Relaxed structures: Amm2 BaTiO3(100) on Cmce Ba5Sb4(100)

5 cells of BaTiO3(100) on 1 of Ba5Sb4(100), with [031] along [010]; the film is strained by +1.4% and +1.1% in the plane and −0.6% along its normal. The learned potential PET-MAD placed the film on the substrate, for up to three pairs of terminations. DFT then relaxed up to 6 Å on each side of the interface, with the rest of the substrate held and the rest of the film rigid, and the same atoms of each slab alone.

The interface (55 Ba, 75 O, 24 Sb and 25 Ti atoms), relaxed in r2SCAN+rVV10:
179
Lattice="9.0642 0 0 0 9.1066 0 0 0 57.6" pbc="T T F"
Sb 9.062 -0.001 6.567
Sb 4.533 4.553 6.57
Ba 2.857 1.688 7.459
Ba 7.39 2.866 7.466
Ba 1.677 6.245 7.46
Ba 6.205 7.418 7.466
Sb 5.549 1.024 9.964
Sb 1.018 3.528 9.962
Sb 8.053 5.58 9.964
Sb 3.52 8.085 9.969
Ba 4.533 4.554 10.057
Ba 9.063 9.105 10.056
Ba 2.992 1.511 12.604
Ba 7.524 3.042 12.604
Ba 1.54 6.064 12.604
Ba 6.072 7.596 12.604
Sb 0 0 13.539
Sb 4.532 4.553 13.539
Sb 4.532 0 15.37
Sb 0 4.553 15.37
Ba 7.524 1.511 16.305
Ba 2.992 3.042 16.305
Ba 6.072 6.064 16.305
Ba 1.54 7.596 16.305
Ba 4.532 0 18.907
Sb 1.024 1.03 18.907
Sb 5.556 3.524 18.907
Ba 0 4.553 18.907
Sb 3.509 5.583 18.907
Sb 8.041 8.077 18.907
Ba 7.524 1.511 21.51
Ba 2.992 3.042 21.51
Ba 6.072 6.064 21.51
Ba 1.54 7.596 21.51
Sb 4.532 0 22.445
Sb 0 4.553 22.445
Sb 0 0 24.276
Sb 4.532 4.553 24.276
Ba 2.992 1.511 25.211
Ba 7.524 3.042 25.211
Ba 1.54 6.064 25.211
Ba 6.072 7.596 25.211
Ba 0.012 8.976 27.583
Sb 5.585 1.14 27.657
Sb 3.627 8.143 27.838
Ba 4.484 4.688 27.933
Sb 7.973 5.44 27.89
Sb 1.023 3.484 27.957
Ba 3.05 1.526 30.388
Ba 7.195 2.45 30.614
Sb 0.182 8.82 30.714
Ba 6.057 7.689 30.842
Ba 0.772 5.562 31.144
O 5.221 0.917 31.454
Sb 4.632 4.823 31.685
O 8.61 3.622 32.824
O 7.715 6.26 33.074
Ti 5.29 1.004 33.244
O 3.073 1.92 33.256
O 2.038 4.542 33.311
Ti 7.098 4.572 33.323
O 1.459 7.294 33.339
O 4.214 8.085 33.301
Ti 8.778 8.535 33.293
O 6.09 2.617 33.398
Ti 3.167 6.623 33.417
O 6.92 9.067 33.379
Ti 1.493 2.806 33.52
O 0.476 1.021 33.63
Ba 4.21 3.628 35.232
O 6.891 4.635 35.188
Ba 6.058 7.316 35.246
Ba 2.416 0.054 35.281
Ba 0.565 5.55 35.311
O 3.354 6.339 35.252
O 5.03 0.952 35.352
Ba 7.77 1.837 35.374
O 1.402 2.885 35.35
O 8.706 8.183 35.37
O 6.843 0.075 37.278
Ti 5.123 0.783 37.259
O 0.589 1.03 37.284
O 3.205 1.92 37.274
Ti 1.509 2.64 37.341
O 6.008 2.881 37.269
O 8.641 3.748 37.282
Ti 6.935 4.485 37.335
O 2.404 4.672 37.293
O 5.059 5.547 37.278
Ti 3.337 6.274 37.319
O 7.819 6.461 37.3
O 1.443 7.348 37.269
Ti 8.77 8.083 37.264
O 4.194 8.273 37.282
O 5.072 0.988 39.258
Ba 7.834 1.8 39.258
O 1.446 2.809 39.258
Ba 4.209 3.621 39.258
O 6.885 4.631 39.258
Ba 0.583 5.443 39.258
O 3.259 6.452 39.258
Ba 6.022 7.264 39.258
O 8.698 8.274 39.258
Ba 2.396 9.085 39.258
O 6.834 0.073 41.231
Ti 5.15 0.808 41.231
O 0.585 1.004 41.231
O 3.208 1.894 41.231
Ti 1.524 2.629 41.231
O 6.024 2.825 41.231
O 8.647 3.716 41.231
Ti 6.963 4.45 41.231
O 2.398 4.646 41.231
O 5.021 5.537 41.231
Ti 3.337 6.272 41.231
O 7.837 6.468 41.231
O 1.395 7.358 41.231
Ti 8.775 8.093 41.231
O 4.211 8.289 41.231
O 5.072 0.988 43.205
Ba 7.834 1.8 43.205
O 1.446 2.809 43.205
Ba 4.209 3.621 43.205
O 6.885 4.631 43.205
Ba 0.583 5.443 43.205
O 3.259 6.452 43.205
Ba 6.022 7.264 43.205
O 8.698 8.274 43.205
Ba 2.396 9.085 43.205
O 6.834 0.073 45.179
Ti 5.15 0.808 45.179
O 0.585 1.004 45.179
O 3.208 1.894 45.179
Ti 1.524 2.629 45.179
O 6.024 2.825 45.179
O 8.647 3.716 45.179
Ti 6.963 4.45 45.179
O 2.398 4.646 45.179
O 5.021 5.537 45.179
Ti 3.337 6.272 45.179
O 7.837 6.468 45.179
O 1.395 7.358 45.179
Ti 8.775 8.093 45.179
O 4.211 8.289 45.179
O 5.072 0.991 47.132
Ba 7.834 1.797 47.122
O 1.446 2.812 47.132
Ba 4.208 3.619 47.122
O 6.885 4.633 47.132
Ba 0.582 5.44 47.122
O 3.259 6.455 47.132
Ba 6.021 7.261 47.122
O 8.697 8.276 47.132
Ba 2.395 9.083 47.122
O 6.861 0.057 49.145
O 0.579 0.991 49.147
O 3.236 1.879 49.145
O 6.018 2.812 49.147
O 8.674 3.7 49.145
O 2.392 4.633 49.147
O 5.048 5.521 49.145
O 7.83 6.455 49.147
O 1.423 7.343 49.145
O 4.205 8.276 49.147
Ti 5.127 0.828 49.161
Ti 1.501 2.649 49.161
Ti 6.94 4.47 49.161
Ti 3.314 6.292 49.161
Ti 8.753 8.113 49.161
O 5.072 0.997 51.038
Ba 7.836 1.787 50.977
O 1.446 2.818 51.038
Ba 4.21 3.608 50.977
O 6.884 4.639 51.038
Ba 0.585 5.429 50.977
O 3.259 6.461 51.038
Ba 6.023 7.251 50.977
O 8.697 8.282 51.038
Ba 2.397 9.072 50.977

The strained slab of Amm2 BaTiO3(100) alone (25 Ba, 75 O and 25 Ti atoms), relaxed in r2SCAN+rVV10:
125
Lattice="9.0642 0 0 0 9.1066 0 0 0 30.72" pbc="T T F"
O 6.817 0.138 6.518
O 0.573 1.084 6.521
O 3.192 1.96 6.518
O 6.011 2.905 6.521
O 8.63 3.781 6.518
O 2.385 4.727 6.521
O 5.005 5.602 6.518
O 7.824 6.548 6.521
O 1.379 7.423 6.518
O 4.198 8.369 6.521
Ti 5.138 0.797 6.631
Ti 1.512 2.619 6.631
Ti 6.95 4.44 6.631
Ti 3.325 6.261 6.631
Ti 8.763 8.082 6.631
Ba 7.826 1.804 8.399
Ba 4.201 3.625 8.399
Ba 0.575 5.447 8.399
Ba 6.013 7.268 8.399
Ba 2.388 9.089 8.399
O 5.077 0.99 8.49
O 1.451 2.812 8.49
O 6.89 4.633 8.49
O 3.264 6.454 8.49
O 8.702 8.276 8.49
O 6.846 0.079 10.465
Ti 5.142 0.784 10.48
O 0.583 1.018 10.464
O 3.22 1.9 10.465
Ti 1.516 2.605 10.48
O 6.022 2.839 10.464
O 8.659 3.722 10.465
Ti 6.955 4.426 10.48
O 2.396 4.661 10.464
O 5.033 5.543 10.465
Ti 3.329 6.248 10.48
O 7.835 6.482 10.464
O 1.407 7.364 10.465
Ti 8.768 8.069 10.48
O 4.209 8.303 10.464
O 5.073 0.981 12.429
Ba 7.836 1.793 12.429
O 1.448 2.802 12.429
Ba 4.21 3.614 12.429
O 6.886 4.623 12.429
Ba 0.584 5.435 12.429
O 3.26 6.445 12.429
Ba 6.023 7.257 12.429
O 8.699 8.266 12.429
Ba 2.397 9.078 12.429
O 6.835 0.066 14.403
Ti 5.151 0.8 14.403
O 0.587 0.997 14.403
O 3.209 1.887 14.403
Ti 1.525 2.622 14.403
O 6.025 2.818 14.403
O 8.648 3.708 14.403
Ti 6.964 4.443 14.403
O 2.399 4.639 14.403
O 5.022 5.53 14.403
Ti 3.338 6.264 14.403
O 7.838 6.461 14.403
O 1.397 7.351 14.403
Ti 8.777 8.086 14.403
O 4.212 8.282 14.403
O 5.073 0.981 16.377
Ba 7.836 1.793 16.377
O 1.448 2.802 16.377
Ba 4.21 3.614 16.377
O 6.886 4.623 16.377
Ba 0.584 5.435 16.377
O 3.26 6.445 16.377
Ba 6.023 7.257 16.377
O 8.699 8.266 16.377
Ba 2.397 9.078 16.377
O 6.835 0.066 18.351
Ti 5.151 0.8 18.351
O 0.587 0.997 18.35
O 3.209 1.887 18.351
Ti 1.525 2.622 18.351
O 6.025 2.818 18.35
O 8.648 3.708 18.351
Ti 6.964 4.443 18.351
O 2.399 4.639 18.35
O 5.022 5.53 18.351
Ti 3.338 6.264 18.351
O 7.838 6.461 18.35
O 1.397 7.351 18.351
Ti 8.777 8.086 18.351
O 4.212 8.282 18.35
O 5.073 0.983 20.304
Ba 7.835 1.79 20.294
O 1.447 2.805 20.304
Ba 4.209 3.611 20.294
O 6.886 4.626 20.304
Ba 0.584 5.433 20.294
O 3.26 6.447 20.304
Ba 6.022 7.254 20.294
O 8.699 8.269 20.304
Ba 2.397 9.075 20.294
O 6.862 0.05 22.317
Ti 5.128 0.82 22.333
O 0.58 0.984 22.319
O 3.237 1.871 22.317
Ti 1.503 2.642 22.333
O 6.019 2.805 22.319
O 8.675 3.693 22.317
Ti 6.941 4.463 22.333
O 2.393 4.626 22.319
O 5.05 5.514 22.317
Ti 3.316 6.284 22.333
O 7.832 6.447 22.319
O 1.424 7.335 22.317
Ti 8.754 8.106 22.333
O 4.206 8.269 22.319
Ba 7.837 1.779 24.149
Ba 4.212 3.601 24.149
Ba 0.586 5.422 24.149
Ba 6.024 7.243 24.149
Ba 2.399 9.065 24.149
O 5.073 0.99 24.209
O 1.447 2.811 24.209
O 6.886 4.632 24.209
O 3.26 6.454 24.209
O 8.698 8.275 24.209

The interface (55 Ba, 75 O, 24 Sb and 25 Ti atoms), relaxed in r2SCAN+rVV10:
179
Lattice="9.0642 0 0 0 9.1066 0 0 0 60.48" pbc="T T F"
Sb 9.062 -0.001 7.39
Sb 4.533 4.553 7.394
Ba 2.857 1.688 8.282
Ba 7.39 2.866 8.289
Ba 1.677 6.245 8.283
Ba 6.205 7.418 8.289
Sb 5.549 1.024 10.787
Sb 1.018 3.528 10.785
Sb 8.053 5.58 10.787
Sb 3.52 8.085 10.792
Ba 4.533 4.554 10.88
Ba 9.063 9.105 10.879
Ba 2.992 1.511 13.427
Ba 7.524 3.042 13.427
Ba 1.54 6.064 13.427
Ba 6.072 7.596 13.427
Sb 0 0 14.363
Sb 4.532 4.553 14.363
Sb 4.532 0 16.193
Sb 0 4.553 16.193
Ba 7.524 1.511 17.128
Ba 2.992 3.042 17.128
Ba 6.072 6.064 17.128
Ba 1.54 7.596 17.128
Ba 4.532 0 19.731
Sb 1.024 1.03 19.731
Sb 5.556 3.524 19.731
Ba 0 4.553 19.731
Sb 3.509 5.583 19.731
Sb 8.041 8.077 19.731
Ba 7.524 1.511 22.333
Ba 2.992 3.042 22.333
Ba 6.072 6.064 22.333
Ba 1.54 7.596 22.333
Sb 4.532 0 23.269
Sb 0 4.553 23.269
Sb 0 0 25.099
Sb 4.532 4.553 25.099
Ba 2.992 1.511 26.034
Ba 7.524 3.042 26.034
Ba 1.54 6.064 26.034
Ba 6.072 7.596 26.034
Sb 5.55 1.063 28.629
Sb 1.099 3.49 28.599
Ba 4.638 4.686 28.635
Sb 3.524 8.102 28.644
Ba 8.965 9.016 28.568
Sb 8.124 5.507 28.757
Ba 2.942 1.654 30.99
Ba 7.471 2.87 31.139
Ba 1.682 6.177 31.153
Sb 0.174 0.031 31.929
Sb 4.554 4.428 32.182
Ba 6.14 7.638 32.251
O 6.09 7.892 34.609
Ba 5.36 1.457 35.318
Ba 1.76 3.239 35.328
O 0.793 6.029 35.336
Ba 3.553 6.85 35.333
Ba 8.989 8.722 35.333
O 2.661 0.662 35.366
O 8.014 2.509 35.354
Ba 7.079 5.098 35.382
O 4.378 4.274 35.473
Ti 2.669 0.456 37.192
O 7.123 0.597 37.16
O 0.754 1.518 37.227
Ti 8.091 2.306 37.185
Ti 0.84 5.901 37.191
O 5.358 6.177 37.21
O 7.948 7.027 37.16
O 1.752 7.908 37.228
O 4.452 8.799 37.197
O 3.533 2.427 37.3
O 6.199 3.338 37.291
Ti 4.442 4.066 37.267
O 8.957 4.262 37.266
O 2.544 5.145 37.291
Ti 6.252 7.809 37.385
O 6.237 7.908 39.219
Ba 9.022 8.74 39.24
O 2.608 0.602 39.262
Ba 5.346 1.47 39.267
O 8.029 2.415 39.261
Ba 1.71 3.244 39.26
O 4.412 4.297 39.289
Ba 7.182 5.048 39.26
O 0.75 6.106 39.261
Ba 3.489 6.889 39.257
Ti 2.669 0.441 41.218
O 7.169 0.637 41.217
O 0.728 1.527 41.218
Ti 8.108 2.262 41.218
O 3.543 2.458 41.217
O 6.166 3.348 41.218
Ti 4.482 4.083 41.218
O 8.982 4.279 41.217
O 2.54 5.17 41.218
Ti 0.856 5.904 41.218
O 5.356 6.101 41.217
O 7.979 6.991 41.218
Ti 6.295 7.726 41.218
O 1.73 7.922 41.217
O 4.353 8.812 41.218
O 2.591 0.621 43.191
Ba 5.354 1.433 43.191
O 8.03 2.442 43.191
Ba 1.728 3.254 43.191
O 4.404 4.264 43.191
Ba 7.167 5.075 43.191
O 0.779 6.085 43.191
Ba 3.541 6.897 43.191
O 6.217 7.906 43.191
Ba 8.98 8.718 43.191
Ti 2.669 0.441 45.165
O 7.169 0.637 45.165
O 0.728 1.527 45.165
Ti 8.108 2.262 45.165
O 3.543 2.458 45.165
O 6.166 3.348 45.165
Ti 4.482 4.083 45.165
O 8.982 4.279 45.165
O 2.54 5.17 45.165
Ti 0.856 5.904 45.165
O 5.356 6.101 45.165
O 7.979 6.991 45.165
Ti 6.295 7.726 45.165
O 1.73 7.922 45.165
O 4.353 8.812 45.165
O 2.591 0.621 47.139
Ba 5.354 1.433 47.139
O 8.03 2.442 47.139
Ba 1.728 3.254 47.139
O 4.404 4.264 47.139
Ba 7.167 5.075 47.139
O 0.779 6.085 47.139
Ba 3.541 6.897 47.139
O 6.217 7.906 47.139
Ba 8.98 8.718 47.139
Ti 2.659 0.424 49.087
O 7.167 0.663 49.103
O 0.736 1.542 49.103
Ti 8.098 2.245 49.087
O 3.542 2.485 49.103
O 6.175 3.364 49.103
Ti 4.472 4.067 49.087
O 8.98 4.306 49.103
O 2.549 5.185 49.103
Ti 0.846 5.888 49.087
O 5.354 6.127 49.103
O 7.988 7.006 49.103
Ti 6.285 7.709 49.087
O 1.729 7.949 49.103
O 4.362 8.828 49.103
O 2.595 0.628 51.073
O 8.034 2.45 51.073
O 4.408 4.271 51.073
O 0.782 6.092 51.073
O 6.221 7.913 51.073
Ba 5.346 1.44 51.165
Ba 1.721 3.261 51.165
Ba 7.159 5.082 51.165
Ba 3.534 6.904 51.165
Ba 8.972 8.725 51.165
Ti 2.656 0.436 52.939
Ti 8.095 2.258 52.939
Ti 4.469 4.079 52.939
Ti 0.843 5.9 52.939
Ti 6.282 7.722 52.939
O 7.159 0.725 53.054
O 0.71 1.597 53.057
O 3.534 2.546 53.054
O 6.148 3.419 53.057
O 8.972 4.367 53.054
O 2.522 5.24 53.057
O 5.346 6.189 53.054
O 7.961 7.061 53.057
O 1.721 8.01 53.054
O 4.335 8.883 53.057

The strained slab of Amm2 BaTiO3(100) alone (25 Ba, 75 O and 25 Ti atoms), relaxed in r2SCAN+rVV10:
125
Lattice="9.0642 0 0 0 9.1066 0 0 0 30.72" pbc="T T F"
O 2.65 0.613 6.507
O 8.087 2.433 6.507
O 4.462 4.256 6.507
O 0.837 6.076 6.507
O 6.276 7.898 6.507
Ba 5.403 1.405 6.569
Ba 1.777 3.227 6.569
Ba 7.214 5.048 6.569
Ba 3.588 6.868 6.569
Ba 9.027 8.69 6.569
Ti 2.699 0.442 8.387
O 7.216 0.61 8.405
O 0.812 1.499 8.406
Ti 8.138 2.264 8.387
O 3.59 2.432 8.404
O 6.25 3.32 8.406
Ti 4.511 4.085 8.387
O 9.029 4.253 8.404
O 2.624 5.142 8.406
Ti 0.885 5.907 8.387
O 5.403 6.075 8.404
O 8.063 6.962 8.406
Ti 6.324 7.728 8.387
O 1.778 7.896 8.404
O 4.438 8.784 8.406
O 2.647 0.607 10.409
Ba 5.404 1.417 10.428
O 8.086 2.428 10.408
Ba 1.778 3.238 10.428
O 4.46 4.249 10.408
Ba 7.217 5.06 10.428
O 0.834 6.07 10.408
Ba 3.591 6.881 10.428
O 6.273 7.892 10.409
Ba 9.03 8.702 10.428
Ti 2.723 0.425 12.369
O 7.222 0.621 12.369
O 0.781 1.512 12.369
Ti 8.161 2.246 12.369
O 3.597 2.443 12.369
O 6.219 3.333 12.369
Ti 4.535 4.068 12.369
O 9.035 4.264 12.369
O 2.594 5.154 12.369
Ti 0.91 5.889 12.369
O 5.41 6.085 12.369
O 8.032 6.976 12.369
Ti 6.348 7.71 12.369
O 1.784 7.907 12.369
O 4.407 8.797 12.369
O 2.645 0.606 14.343
Ba 5.407 1.417 14.343
O 8.083 2.427 14.343
Ba 1.782 3.239 14.343
O 4.458 4.248 14.343
Ba 7.22 5.06 14.343
O 0.832 6.07 14.343
Ba 3.594 6.881 14.343
O 6.271 7.891 14.343
Ba 9.033 8.703 14.343
Ti 2.723 0.425 16.317
O 7.222 0.621 16.317
O 0.781 1.512 16.317
Ti 8.161 2.246 16.317
O 3.597 2.443 16.317
O 6.219 3.333 16.317
Ti 4.535 4.068 16.317
O 9.035 4.264 16.317
O 2.594 5.154 16.317
Ti 0.91 5.889 16.317
O 5.41 6.085 16.317
O 8.032 6.976 16.317
Ti 6.348 7.71 16.317
O 1.784 7.907 16.317
O 4.407 8.797 16.317
O 2.645 0.606 18.291
Ba 5.407 1.417 18.29
O 8.083 2.427 18.291
Ba 1.782 3.239 18.29
O 4.458 4.248 18.291
Ba 7.22 5.06 18.29
O 0.832 6.07 18.291
Ba 3.594 6.881 18.29
O 6.271 7.891 18.291
Ba 9.033 8.703 18.29
Ti 2.712 0.409 20.239
Ti 8.151 2.23 20.239
Ti 4.525 4.051 20.239
Ti 0.9 5.873 20.239
Ti 6.338 7.694 20.239
O 7.221 0.648 20.255
O 0.79 1.527 20.255
O 3.595 2.469 20.255
O 6.228 3.348 20.255
O 9.033 4.29 20.255
O 2.602 5.17 20.255
O 5.408 6.112 20.255
O 8.041 6.991 20.255
O 1.782 7.933 20.255
O 4.415 8.812 20.255
O 2.649 0.613 22.225
O 8.087 2.434 22.225
O 4.461 4.255 22.225
O 0.836 6.077 22.225
O 6.274 7.898 22.225
Ba 5.4 1.424 22.317
Ba 1.774 3.246 22.317
Ba 7.213 5.067 22.317
Ba 3.587 6.888 22.317
Ba 9.025 8.71 22.317
Ti 2.709 0.421 24.091
Ti 8.148 2.242 24.091
Ti 4.522 4.064 24.091
Ti 0.896 5.885 24.091
Ti 6.335 7.706 24.091
O 7.213 0.709 24.206
O 0.763 1.582 24.209
O 3.587 2.531 24.206
O 6.201 3.403 24.209
O 9.026 4.352 24.206
O 2.576 5.225 24.209
O 5.4 6.173 24.206
O 8.014 7.046 24.209
O 1.774 7.995 24.206
O 4.389 8.867 24.209
